Relaxed structures: In(101) on TiC(001) (rock salt structure)

The metal film is strained to fit the substrate, and the learned potential PET-MAD placed it. DFT then relaxed the substrate's upper half and the film's two nearest planes, with the rest of the film rigid.

The strained film alone (40 In atoms), relaxed in r2SCAN+rVV10:
40
Lattice="3.0553 6.1106 0 -12.2212 6.1106 0 0 0 28.3966" pbc="T T F"
In -8.294 6.381 14.341
In -5.23 6.582 14.339
In -6.705 9.481 14.313
In -6.732 3.494 14.375
In -11.319 6.433 14.67
In -9.716 9.439 14.65
In -0.633 3.313 14.806
In 0.87 6.301 14.819
In -2.225 6.323 14.944
In -3.762 3.248 14.954
In -7.424 5.051 17.166
In -5.891 8.103 17.162
In -4.379 5.387 17.336
In -8.961 7.782 17.288
In -2.831 8.447 17.342
In -7.459 10.84 17.299
In 0.213 1.741 17.492
In 1.709 4.794 17.477
In -2.933 1.601 17.631
In -1.449 4.675 17.627
In -0.152 0.637 20.244
In -1.985 3.081 20.244
In 1.376 3.692 20.244
In -7.179 4.914 20.244
In -3.818 5.525 20.244
In -0.457 6.136 20.244
In -9.012 7.358 20.244
In -5.651 7.97 20.244
In -2.29 8.581 20.244
In -7.484 10.414 20.244
In -2.041 1.129 22.943
In -3.875 3.573 22.943
In -0.514 4.184 22.943
In -9.069 5.407 22.943
In -5.708 6.018 22.943
In -2.347 6.629 22.943
In -10.902 7.851 22.943
In -7.541 8.462 22.943
In -4.18 9.073 22.943
In -9.374 10.906 22.943

The substrate's slab alone (40 C and 40 Ti atoms), relaxed in r2SCAN+rVV10:
80
Lattice="3.0553 6.1106 0 -12.2212 6.1106 0 0 0 28.3966" pbc="T T F"
C -1.527 1.527 5.5
C -7.638 4.582 5.5
C -4.583 4.582 5.5
C -1.527 4.582 5.5
C 1.528 4.582 5.5
C -10.693 7.637 5.5
C -7.638 7.637 5.5
C -4.583 7.637 5.5
C -1.527 7.637 5.5
C -7.638 10.693 5.5
Ti 0 0 5.599
Ti -6.11 3.055 5.599
Ti -3.055 3.055 5.599
Ti 0 3.055 5.599
Ti -9.165 6.11 5.599
Ti -6.11 6.11 5.599
Ti -3.055 6.11 5.599
Ti 0 6.11 5.599
Ti -9.165 9.166 5.599
Ti -6.11 9.166 5.599
C 0 0 7.687
Ti -1.528 1.528 7.687
C -6.111 3.055 7.687
C -3.055 3.055 7.687
C 0 3.055 7.687
Ti -7.638 4.583 7.687
Ti -4.583 4.583 7.687
Ti -1.528 4.583 7.687
Ti 1.528 4.583 7.687
C -9.166 6.111 7.687
C -6.111 6.111 7.687
C -3.055 6.111 7.687
C 0 6.111 7.687
Ti -10.694 7.638 7.687
Ti -7.638 7.638 7.687
Ti -4.583 7.638 7.687
Ti -1.528 7.638 7.687
C -9.166 9.166 7.687
C -6.111 9.166 7.687
Ti -7.638 10.694 7.687
Ti 0 0 9.822
C -1.528 1.528 9.841
Ti -6.111 3.055 9.822
Ti -3.055 3.055 9.822
Ti 0 3.055 9.822
C -7.638 4.583 9.841
C -4.583 4.583 9.841
C -1.528 4.583 9.841
C 1.528 4.583 9.841
Ti -9.166 6.111 9.822
Ti -6.111 6.111 9.822
Ti -3.055 6.111 9.822
Ti 0 6.111 9.822
C -10.694 7.638 9.841
C -7.638 7.638 9.841
C -4.583 7.638 9.841
C -1.528 7.638 9.841
Ti -9.166 9.166 9.822
Ti -6.111 9.166 9.822
C -7.638 10.693 9.841
Ti -1.528 1.527 11.923
Ti -7.638 4.583 11.923
Ti -4.583 4.583 11.923
Ti -1.527 4.583 11.923
Ti 1.528 4.583 11.923
Ti -10.693 7.638 11.923
Ti -7.638 7.638 11.923
Ti -4.583 7.638 11.923
Ti -1.528 7.638 11.923
Ti -7.638 10.693 11.923
C 0 0.001 12.029
C -6.111 3.056 12.029
C -3.056 3.056 12.029
C 0 3.056 12.029
C -9.166 6.112 12.029
C -6.111 6.112 12.029
C -3.056 6.112 12.029
C 0 6.112 12.029
C -9.166 9.167 12.029
C -6.111 9.167 12.029

The strained film alone (40 In atoms), relaxed in r2SCAN+rVV10:
40
Lattice="3.0553 6.1106 0 -12.2212 6.1106 0 0 0 28.3966" pbc="T T F"
In -0.816 2.232 14.332
In -6.01 4.065 14.332
In -2.649 4.676 14.332
In 0.711 5.287 14.332
In -11.204 5.898 14.332
In -7.843 6.509 14.332
In -4.483 7.12 14.332
In -1.122 7.732 14.332
In -9.677 8.954 14.332
In -6.316 9.565 14.332
In -2.863 2.572 17.057
In 0.497 3.183 17.057
In -8.058 4.406 17.057
In -4.697 5.017 17.057
In -1.336 5.628 17.057
In 2.025 6.239 17.057
In -9.891 6.85 17.057
In -6.53 7.461 17.057
In -3.169 8.072 17.057
In -8.363 9.905 17.057
In 0.542 1.339 19.693
In -4.652 3.172 19.693
In -1.291 3.783 19.693
In 2.069 4.394 19.693
In -9.846 5.005 19.693
In -6.486 5.616 19.693
In -3.125 6.227 19.693
In 0.236 6.838 19.693
In -8.319 8.06 19.693
In -4.958 8.671 19.693
In -1.348 1.831 22.392
In -6.542 3.664 22.392
In -3.181 4.275 22.392
In 0.18 4.886 22.392
In -8.375 6.108 22.392
In -5.014 6.719 22.392
In -1.653 7.331 22.392
In -10.208 8.553 22.392
In -6.848 9.164 22.392
In -8.681 11.608 22.392
